Relaxed surfaces of SrNb2O6 (C2/c)

Miller indices refer to the conventional cell with roughly a = 16.9 Å, b = 5.0 Å, c = 5.6 Å, beta = 92.0°. A slab's termination, or an adsorbate's site, needn't be the most stable one. Unless it was free, the lattice is the bulk crystal's, which may come from another functional.

A (001) slab (8 Nb, 24 O and 4 Sr atoms), relaxed in r2SCAN:
36
Lattice="5.0408 0 0 2.5204 8.1424 0 0 0 26.1442" pbc="T T F"
O 3.227 6.275 7.743
O 2.131 1.657 7.873
O 4.874 3.783 8.261
Sr 6.346 7.84 8.424
Nb 3.786 5.169 9.016
Nb 1.167 2.524 9.086
O 2.209 4.196 9.598
O 5.141 1.167 9.715
O 5.117 6.245 9.872
O 2.53 6.438 10.54
O 2.519 1.929 10.682
O 5.009 3.73 10.964
Nb 6.359 5.271 11.333
Sr 3.887 8.079 11.622
Nb 3.694 2.639 11.931
O 2.651 4.341 12.422
O 4.511 1.156 12.54
O 5.369 6.116 12.658
O 2.192 1.863 13.487
O 3.05 6.823 13.604
O 4.91 3.638 13.722
Nb 3.867 5.34 14.213
Sr 6.195 8.043 14.522
Nb 1.202 2.708 14.811
O 2.552 4.249 15.18
O 5.042 6.05 15.462
O 5.031 1.541 15.604
O 2.444 1.734 16.272
O 2.42 6.812 16.43
O 5.353 3.783 16.546
Nb 3.775 2.81 17.128
Nb 6.394 5.455 17.059
Sr 1.215 0.139 17.72
O 2.688 4.196 17.884
O 5.43 6.322 18.271
O 4.334 1.704 18.402
